Relaxed crystal structures

HgP2 (P63/mmc), relaxed in vdW-DF-cx:
{"group": "P6_3/mmc", "cell": {"a": 3.258, "c": 14.247}, "sites": [["Hg", "2b", 0, 0, 0.25], ["P", "4f", "1/3", "2/3", 0.0439]]}

Cs3TaP8 (I4/mcm), relaxed in vdW-DF-cx:
{"group": "I4/mcm", "cell": {"a": 11.588, "c": 11.492}, "sites": [["Ta", "4a", 0, 0, 0.25], ["Cs", "4b", 0, 0.5, 0.25], ["Cs", "8h", 0.1949, 0.6949, 0], ["P", "32m", 0.1934, 0.0783, 0.3066]]}

CsGaSi3P4 (P21/m), relaxed in vdW-DF-cx:
{"group": "P2_1/m", "cell": {"a": 6.233, "b": 7.194, "c": 10.449, "beta": 102.52}, "sites": [["Cs", "2e", 0.199, 0.25, 0.4969], ["Ga", "2e", 0.0443, 0.25, 0.1156], ["Si", "2e", 0.0325, 0.75, 0.1163], ["Si", "4f", 0.5449, 0.9992, 0.1165], ["P", "2e", 0.4279, 0.25, 0.2148], ["P", "2e", 0.4004, 0.75, 0.2073], ["P", "4f", 0.9059, 0.9927, 0.2153]]}

CsAlSi3P4 (P21/m), relaxed in vdW-DF-cx:
{"group": "P2_1/m", "cell": {"a": 6.242, "b": 7.204, "c": 10.487, "beta": 102.53}, "sites": [["Cs", "2e", 0.2015, 0.25, 0.4988], ["Al", "2e", 0.0452, 0.25, 0.12], ["Si", "2e", 0.0321, 0.75, 0.1159], ["Si", "4f", 0.5448, 0.9989, 0.1165], ["P", "2e", 0.4291, 0.25, 0.2149], ["P", "2e", 0.4001, 0.75, 0.207], ["P", "4f", 0.9052, 0.9918, 0.2162]]}

CsSi3BP4 (P21/m), relaxed in vdW-DF-cx:
{"group": "P2_1/m", "cell": {"a": 6.006, "b": 6.93, "c": 10.121, "beta": 99.97}, "sites": [["Cs", "2e", 0.1844, 0.25, 0.5099], ["B", "2e", 0.0312, 0.25, 0.1124], ["Si", "2e", 0.0238, 0.75, 0.0911], ["Si", "4f", 0.5349, 0.0052, 0.1157], ["P", "2e", 0.3604, 0.25, 0.2016], ["P", "2e", 0.3865, 0.75, 0.2095], ["P", "4f", 0.9089, 0.0174, 0.1974]]}

CsSnP3 (R-3m), relaxed in vdW-DF-cx:
{"group": "R-3m", "cell": {"a": 7.14, "c": 20.789}, "sites": [["Cs", "6c", 0, 0, 0.1707], ["Sn", "6c", 0, 0, 0.3834], ["P", "18h", 0.1601, 0.8399, 0.9753]]}

RbSi3BP4 (P21/m), relaxed in vdW-DF-cx:
{"group": "P2_1/m", "cell": {"a": 5.998, "b": 6.926, "c": 9.791, "beta": 100.21}, "sites": [["Rb", "2e", 0.1783, 0.25, 0.5098], ["B", "2e", 0.0316, 0.25, 0.1157], ["Si", "2e", 0.0255, 0.75, 0.095], ["Si", "4f", 0.5354, 0.0051, 0.1196], ["P", "2e", 0.3612, 0.25, 0.2084], ["P", "2e", 0.3896, 0.75, 0.2176], ["P", "4f", 0.9101, 0.0176, 0.2042]]}

BaZnSi3P4 (P21/m), relaxed in vdW-DF-cx:
{"group": "P2_1/m", "cell": {"a": 6.284, "b": 7.248, "c": 9.386, "beta": 103.63}, "sites": [["Ba", "2e", 0.1872, 0.25, 0.4982], ["Zn", "2e", 0.0516, 0.25, 0.1282], ["Si", "2e", 0.0303, 0.75, 0.1266], ["Si", "4f", 0.5495, 0.9998, 0.1313], ["P", "2e", 0.4372, 0.25, 0.2389], ["P", "2e", 0.4013, 0.75, 0.2278], ["P", "4f", 0.9119, 0.9943, 0.2376]]}

CsSi3BP4 (Pbcm), relaxed in vdW-DF-cx:
{"group": "Pbcm", "cell": {"a": 5.982, "b": 20.012, "c": 6.904}, "sites": [["Cs", "4d", 0.1765, 0.5054, 0.25], ["B", "4d", 0.148, 0.3067, 0.25], ["Si", "4d", 0.1449, 0.2961, 0.75], ["Si", "8e", 0.6462, 0.3083, 0.0052], ["P", "4d", 0.4487, 0.3525, 0.25], ["P", "4d", 0.472, 0.3561, 0.75], ["P", "8e", 0.998, 0.349, 0.018]]}

CsSi3BP4 (P21/m), relaxed in vdW-DF-cx:
{"group": "P2_1/m", "cell": {"a": 7.285, "b": 3.487, "c": 14.662, "beta": 89.78}, "sites": [["Cs", "2e", 0.7545, 0.25, 0.3996], ["B", "2e", -0.0068, 0.25, 0.1309], ["Si", "2e", 0.2176, 0.25, 0.0484], ["Si", "2e", 0.4978, 0.25, 0.1303], ["Si", "2e", 0.2348, 0.75, 0.2966], ["P", "2e", 0.7722, 0.25, 0.051], ["P", "2e", -0.0142, 0.75, 0.2057], ["P", "2e", 0.5175, 0.75, 0.2263], ["P", "2e", 0.2421, 0.25, 0.39]]}

CsSi3BP4 (C2/m), relaxed in vdW-DF-cx:
{"group": "C2/m", "cell": {"a": 12.022, "b": 6.931, "c": 9.977, "beta": 101.41}, "sites": [["Cs", "4i", 0.8364, 0, 0.5116], ["B", "4i", 0.7658, 0, 0.1125], ["Si", "4i", 0.2668, 0, 0.0949], ["Si", "8j", 0.0192, 0.2591, 0.1181], ["P", "4i", 0.9355, 0, 0.1954], ["P", "4i", 0.447, 0, 0.2261], ["P", "8j", 0.7082, 0.2353, 0.1996]]}

CsSi3BP4 (P1), relaxed in vdW-DF-cx:
{"group": "P1", "cell": {"a": 5.986, "b": 6.922, "c": 10.228, "alpha": 89.24, "beta": 77.63, "gamma": 90.04}, "sites": [["Cs", "1a", 0, 0, 0], ["Cs", "1a", 0.4079, 0.4863, 0.0023], ["Si", "1a", 0.1955, 0.4768, 0.6135], ["Si", "1a", 0.1965, 0.9894, 0.5901], ["Si", "1a", 0.2798, 0.4875, 0.3815], ["Si", "1a", 0.69, 0.7319, 0.6162], ["Si", "1a", 0.766, 0.2317, 0.4092], ["Si", "1a", 0.7713, 0.7429, 0.3841], ["B", "1a", 0.2735, 0.9871, 0.3882], ["B", "1a", 0.6904, 0.2341, 0.6114], ["P", "1a", 0.1421, 0.2138, 0.3038], ["P", "1a", 0.1534, 0.7647, 0.2974], ["P", "1a", 0.3094, 0.7393, 0.7095], ["P", "1a", 0.3568, 0.2235, 0.6965], ["P", "1a", 0.6055, 0.9972, 0.3039], ["P", "1a", 0.6613, 0.4805, 0.2856], ["P", "1a", 0.8162, 0.4558, 0.701], ["P", "1a", 0.8198, 1.006, 0.695]]}
